Relaxed surfaces of Cu6Hg3Sb4S12 (R3)

Miller indices refer to the conventional cell with roughly a = 14.1 Å, c = 9.5 Å. A slab's termination, or an adsorbate's site, needn't be the most stable one. Unless it was free, the lattice is the bulk crystal's, which may come from another functional.

A (11-20) slab (12 Cu, 6 Hg, 24 S and 8 Sb atoms), relaxed in r2SCAN with the first 19 atoms held:
50
Lattice="8.7225 0 0 3.4583 8.862 0 0 0 28.0425" pbc="T T F"
S 7.34 1.266 11.716
Sb 7.95 3.643 11.714
Sb 7.143 7.129 12.19
S 2.119 0.149 12.552
Cu 3.159 2.216 12.583
S 10.009 3.545 13.115
Hg 10.721 6.077 13.243
Cu 6.166 1.043 13.662
S 8.863 7.729 13.865
Sb 5.513 4.594 14.177
S 4.488 2.379 14.432
Hg 4.68 8.435 14.882
S 3.712 6.003 15.169
S 7.836 0.99 15.325
Hg 9.011 3.341 15.483
Cu 8.086 7.042 15.927
S 7.124 4.957 16.056
Cu 3.738 1.931 16.571
S 6.533 8.591 16.627
Sb 8 0.039 6.956
S 10.588 6.782 7.334
S 6.104 1.384 7.831
Hg 7.125 3.513 8.32
S 5.216 5.319 8.273
Hg 6.116 7.599 8.807
S 0.988 0.555 8.894
Cu 9.879 6.469 9.435
Cu 1.831 2.515 9.484
S 9.157 4.239 9.546
Cu 5.66 1.218 10.117
S 8.258 7.946 10.126
S 3.812 2.644 10.446
Sb 4.716 4.92 10.672
S 2.898 6.614 10.919
Cu 3.81 8.754 11.011
S 2.136 3.472 17.251
Cu 2.905 5.63 17.341
S 9.862 7.083 17.374
Sb 7.374 0.462 17.708
S 5.591 2.199 17.952
Cu 6.589 4.267 18.193
S 4.863 5.777 18.521
Sb 5.365 8.168 18.8
Cu 8.604 6.618 19.103
Sb 9.592 2.809 19.332
S 8.102 4.601 19.846
Hg 4.216 1.611 19.992
Cu 3.665 4.817 19.959
S 7.326 8 20.286
S 2.671 3.302 21.045

A (11-20) slab (12 Cu, 6 Hg, 24 S and 8 Sb atoms), relaxed in r2SCAN with the first 19 atoms held:
50
Lattice="8.7225 0 0 3.4583 8.862 0 0 0 27.8392" pbc="T T F"
S 8.863 7.729 11.471
Sb 5.513 4.594 11.783
S 4.488 2.379 12.038
Hg 4.68 8.435 12.488
S 3.712 6.003 12.775
S 7.836 0.99 12.931
Hg 9.011 3.341 13.089
Cu 8.086 7.042 13.532
S 7.124 4.957 13.662
Cu 3.738 1.931 14.177
S 6.533 8.591 14.232
S 2.19 3.526 14.797
Cu 2.901 5.72 14.97
S 9.813 7.109 15.066
Sb 7.377 0.463 15.323
S 5.559 2.164 15.568
Cu 6.432 4.283 15.753
S 4.708 5.697 16.359
Sb 5.318 8.074 16.357
S 8.997 4.06 7.231
Cu 9.553 6.127 7.815
S 8.287 7.978 7.78
S 3.736 2.615 7.957
Cu 5.381 1.229 8.459
S 2.977 6.463 8.539
Sb 4.76 4.678 8.555
Cu 3.702 8.436 9.24
S 7.417 1.204 9.32
Sb 7.999 3.624 9.289
Sb 7.189 7.127 9.709
Cu 3.247 2.268 10.132
S 2.181 0.177 10.169
S 10.063 3.523 10.783
Hg 10.63 6.031 10.906
Cu 6.168 1.032 11.239
Sb 1.062 2.659 16.782
S 8.278 4.604 17.134
Cu 9.323 6.697 17.26
Hg 4.645 1.481 17.89
S 7.307 7.891 17.855
S 2.858 3.359 18.362
Cu 3.729 5.538 18.523
Sb 8.006 0.205 18.813
Hg 6.866 4.021 19.043
S 10.637 6.829 19.101
Cu 1.947 2.017 19.742
S 6.278 1.58 19.864
Hg 5.686 7.46 19.957
S 5.169 5.143 20.335
S 0.88 0.512 20.793

A (01-12) slab (18 Cu, 9 Hg, 36 S and 12 Sb atoms), relaxed in r2SCAN with the first 27 atoms held:
75
Lattice="8.7225 0 0 0 14.0741 0 0 0 27.6358" pbc="T T F"
S 1.859 3.171 11.634
Sb 8.203 8.548 11.571
S 8.662 10.939 12.098
Cu 6.992 12.603 12.151
S 8.166 0.475 12.374
Cu 6.36 1.864 12.397
S 7.171 4.059 12.68
Hg 5.457 5.984 12.754
Cu 4.564 9.693 13.039
S 6.385 8.302 13.272
Cu 3.985 13.682 13.324
S 5.315 11.832 13.487
Cu 2.822 3.301 13.719
S 4.549 1.767 13.786
Sb 1.879 7.037 13.806
S 3.599 5.362 14.406
Hg 1.114 10.781 14.449
S 3.016 9.073 14.634
S 2.113 13.15 14.653
Sb 0.054 0.476 14.751
Hg 8.138 4.346 15.112
S 1.268 2.601 15.268
Cu 7.258 8.117 15.391
S 0.313 6.676 15.688
Sb 6.339 12.088 15.702
Sb 5.571 1.51 16.002
S 7.95 10.208 16.065
Sb 1.925 1.474 7.281
S 2.6 3.793 7.472
S 1.308 11.299 7.902
S 2.069 7.529 8.041
Cu 1.259 5.436 8.202
Cu 0.639 9.233 8.412
Hg 8.13 12.497 8.675
S 0.156 1.121 8.909
S 8.007 4.821 9.119
Sb 4.305 0.107 9.214
Cu 7.366 2.685 9.263
S 7.267 8.825 9.289
Cu 6.764 6.656 9.388
Hg 3.599 3.836 9.802
Cu 5.684 10.283 9.887
S 6.136 12.443 10.018
S 5.45 2.069 10.194
S 4.759 6.115 10.209
Sb 2.681 7.491 10.367
Hg 1.963 11.388 10.385
S 3.82 9.663 10.866
Cu 1.148 1.091 10.981
S 2.91 13.699 11.18
Sb 0.299 5.069 11.388
Cu 4.451 5.501 16.535
S 6.089 3.866 16.588
S 5.51 7.505 16.766
Cu 3.684 8.899 16.861
S 4.584 11.083 17.168
Hg 2.788 12.896 17.289
Cu 1.906 2.716 17.495
S 3.685 1.257 17.582
S 2.682 4.876 17.846
Cu 1.299 6.759 17.786
S 1.977 8.798 18.242
Cu 0.274 10.23 18.177
Sb 8.138 0.113 18.274
S 0.94 12.361 18.897
Hg 7.402 3.773 19.088
Sb 6.156 7.381 19.134
S 0.538 2.079 19.203
S 8.229 6.137 19.178
Cu 5.057 1.391 19.346
Hg 6.102 11.507 19.381
S 7.368 9.46 19.705
Sb 3.677 5.166 20.026
S 6.427 13.855 20.068
S 5.215 3.347 20.406

A (3-2-12) slab (24 Cu, 12 Hg, 48 S and 16 Sb atoms), relaxed in r2SCAN with the first 35 atoms held:
100
Lattice="10.3076 0 0 4.4547 15.9473 0 0 0 27.4578" pbc="T T F"
S 10.232 15.289 11.443
Cu 5.551 1.628 11.598
S 7.545 11.865 11.613
S 5.555 8.713 11.804
Hg 7.879 14.408 11.877
S 3.265 5.896 12.218
Cu 5.446 10.958 12.184
Sb 11.442 4.631 12.483
Cu 3.437 8.229 12.507
Sb 9.379 1.701 12.745
S 13.659 15.158 12.901
S 11.727 11.986 12.982
Cu 11.533 14.284 13.052
S 7.157 5.571 13.16
S 9.329 8.537 13.202
Hg 9.358 11.082 13.355
Sb 6.938 7.994 13.7
S 4.899 2.11 13.758
Sb 2.481 1.61 13.928
Hg 4.862 4.668 13.913
S 4.907 12.014 14.136
S 7.067 15.102 14.206
Cu 13.209 10.976 14.444
Cu 4.905 14.312 14.371
S 2.494 8.73 14.521
S 10.931 5.552 14.752
S 8.244 2.128 14.922
Cu 10.705 7.839 14.907
S 10.709 14.923 15.113
Hg 8.578 4.671 15.186
Cu 6.145 1.221 15.493
S 8.419 12.107 15.527
Sb 6.288 10.842 15.792
Cu 8.59 14.44 15.816
Sb 4.226 7.912 16.054
S 9.168 5.498 7.015
Sb 6.703 4.989 7.284
S 7.072 2.639 7.506
S 9.329 15.467 7.637
S 5.286 9.074 7.857
S 2.299 5.577 8.024
S 6.863 12.233 7.951
Hg 3.445 7.645 8.094
Hg 8.963 7.556 8.086
Cu 5.269 1.623 8.246
Cu 7.571 14.313 8.343
S 10.7 2.55 8.51
S 12.892 15.662 8.727
Cu 10.578 4.805 8.826
Cu 5.179 11.012 8.842
Cu 8.571 2.004 9.139
Sb 10.875 14.39 9.148
Sb 8.659 11.592 9.382
S 6.449 5.763 9.662
Cu 6.289 8.111 9.666
Hg 3.94 4.953 9.805
S 8.475 9.065 9.806
S 6.343 15.317 9.93
S 4.121 2.382 9.971
Sb 1.688 1.821 10.386
Hg 14.244 14.455 10.442
S 4.126 11.892 10.548
Sb 12.05 11.194 10.623
S 10 5.779 10.847
S 12.298 8.815 10.833
Cu 7.95 4.776 11.098
Cu 10.172 8.066 11.099
S 7.651 2.513 11.192
S 4.059 5.434 16.212
S 2.162 2.257 16.285
Cu 1.953 4.535 16.339
S 12.21 11.93 16.433
S 14.388 14.795 16.509
Hg 10.141 1.343 16.772
S 10.122 8.339 17.05
Sb 7.722 7.823 17.242
Hg 10.058 10.913 17.264
Sb 11.852 14.532 17.262
S 5.576 2.269 17.384
S 7.672 5.347 17.524
Cu 5.824 13.989 17.595
Cu 5.479 4.531 17.785
S 7.775 15.009 17.832
Cu 3.524 1.405 17.925
Hg 3.379 10.687 17.926
Cu 11.68 7.223 18.145
S 5.698 11.808 18.067
Cu 9.396 4.287 18.373
S 11.464 5.068 18.425
S 3.297 8.25 18.419
Sb 7.014 1.158 19.003
S 9.211 2.182 18.974
Cu 7.29 10.666 19.1
Sb 9.45 14.057 19.358
S 7.412 8.499 19.63
S 9.228 11.637 19.551
Hg 5.556 6.949 19.845
S 2.65 1.888 19.938
S 4.806 4.708 19.972
Sb 2.374 4.146 20.437

A (25-70) slab (36 Cu, 18 Hg, 72 S and 24 Sb atoms), relaxed in r2SCAN with the first 50 atoms held:
150
Lattice="9.5128 0 0 -3.1709 29.2975 0 0 0 24.5413" pbc="T T F"
Cu 0.042 22.462 11.043
S 6.941 2.214 11.066
S 7.019 15.883 11.24
Sb 3.113 20.392 11.192
S -2.261 22.635 11.179
S 4.036 24.91 11.197
Hg 0.046 2.299 11.34
S 3.848 4.371 11.29
S 0.91 6.576 11.329
Sb 2.896 13.522 11.336
Sb -0.058 15.596 11.313
Cu 6.329 18.086 11.319
Cu 6.329 24.747 11.295
S 0.865 26.864 11.301
Hg 0.046 29.279 11.294
Hg 0.046 8.988 11.373
S 6.941 9.268 11.436
Cu 6.384 11.559 11.417
Cu 3.158 27.03 11.394
Sb 6.284 4.577 11.502
Cu 3.213 6.545 11.546
S 4.08 11.355 11.499
S 4.036 18.089 11.509
S 0.677 20.312 11.476
S -2.571 29.084 11.505
Cu 6.384 14.574 12.995
S 0.6 23.624 13.017
Sb -0.058 12.505 13.143
S 4.08 14.747 13.13
S 0.865 17.022 13.149
S 3.848 7.995 13.192
Cu 3.158 16.859 13.246
Hg 6.388 21.391 13.246
S -2.494 25.781 13.242
Hg 6.388 1.1 13.325
Sb -0.275 5.634 13.287
Sb 6.284 7.708 13.265
Cu 3.158 10.199 13.27
S 7.207 18.976 13.253
Cu -0.013 19.142 13.345
Hg 3.217 23.709 13.292
S 4.08 27.985 13.281
S 3.771 1.381 13.388
Cu 3.213 3.671 13.369
S 7.019 12.424 13.428
S 0.91 3.467 13.451
S 0.865 10.202 13.46
S 3.771 21.196 13.457
Sb -0.058 25.987 13.454
Cu 6.384 27.955 13.498
S 7.288 9.189 7.171
S 4.215 11.516 7.17
S 6.575 15.565 7.214
Sb 3.182 6.837 7.284
S 3.736 18.107 7.27
S 6.91 2.35 7.407
S 3.858 4.503 7.415
S 0.914 13.184 7.417
S 0.619 20.116 7.419
S 3.682 24.964 7.419
Sb 9.268 2.017 7.479
S 0.763 6.591 7.546
Hg -0.659 15.009 7.514
S -2.242 22.363 7.484
Sb -0.279 29.141 7.491
S 0.801 27.021 7.587
Cu -0.251 8.514 7.769
Cu 6.236 10.983 7.806
Sb 2.958 20.329 7.84
Hg 6.115 24.593 7.902
Cu 5.964 4.281 7.996
Cu 3.079 13.192 7.979
Hg 6.22 17.791 8.048
Cu -0.085 22.079 8.157
Cu 2.914 26.899 8.231
Cu 6.283 1.051 9.141
Hg 6.392 7.976 9.108
S 0.751 9.993 9.117
Hg 3.522 10.195 9.115
Sb -3.08 28.523 9.147
S 3.987 1.216 9.227
S 0.828 3.412 9.235
Cu 3.157 3.407 9.281
Sb 3.113 23.516 9.333
S 0.677 23.797 9.317
S 7.206 5.498 9.387
Cu 0.032 5.559 9.429
S 7.071 12.351 9.376
S 4.114 14.534 9.428
Cu 6.428 14.573 9.392
Hg 3.003 16.848 9.434
S 0.475 17.034 9.362
Sb 6.065 21.433 9.378
Cu -0.072 25.958 9.376
Cu 0.106 19.363 9.497
S 3.82 7.689 9.574
Sb 0.039 12.298 9.58
S 7.304 19.3 9.63
S -2.314 26.068 9.58
S 3.912 28.283 9.579
S 0.701 0.138 15.116
Sb 6.407 4.596 15.147
S 0.909 6.931 15.071
Cu 3.234 6.868 15.113
S 7.186 9.113 15.125
S 6.789 15.777 15.076
S 3.921 18 15.106
S 4.028 11.143 15.154
Hg -0.243 15.74 15.214
S 0.818 20.023 15.229
Sb -0.023 29.113 15.216
S 3.913 4.622 15.324
Cu -0.016 9.048 15.253
Hg 3.231 13.625 15.339
Hg -0.017 22.421 15.286
Cu 6.457 25.072 15.328
Sb 2.938 27.095 15.303
Cu 6.339 11.259 15.361
S 0.59 13.291 15.382
Cu 3.12 20.066 15.398
S 6.862 22.689 15.382
S 4.134 24.908 15.365
S 7.306 2.284 15.454
Cu 0.137 2.365 15.461
Sb 6.442 18.206 15.488
Cu 6.29 27.814 16.426
Cu 6.127 0.756 16.583
Cu 2.97 3.071 16.598
Cu 3.042 16.65 16.568
Cu 2.81 23.597 16.569
Hg 0.356 5.209 16.744
Cu -0.316 11.773 16.722
Sb -0.179 26.007 16.739
Hg 6.036 7.608 16.847
S 3.597 21.546 17.013
S 3.976 1.112 17.064
Sb -0.291 18.932 17.142
Sb 5.948 21.167 17.122
S 4.119 28.197 17.054
S 3.625 7.885 17.169
S 0.779 9.928 17.186
S 0.888 16.853 17.209
S 7.097 5.403 17.343
S 0.728 23.804 17.301
S -2.493 25.921 17.341
Sb 3.173 10.296 17.361
S 7.132 11.836 17.416
Hg 5.749 13.73 17.375
S 0.952 3.048 17.471
S 3.613 14.775 17.559
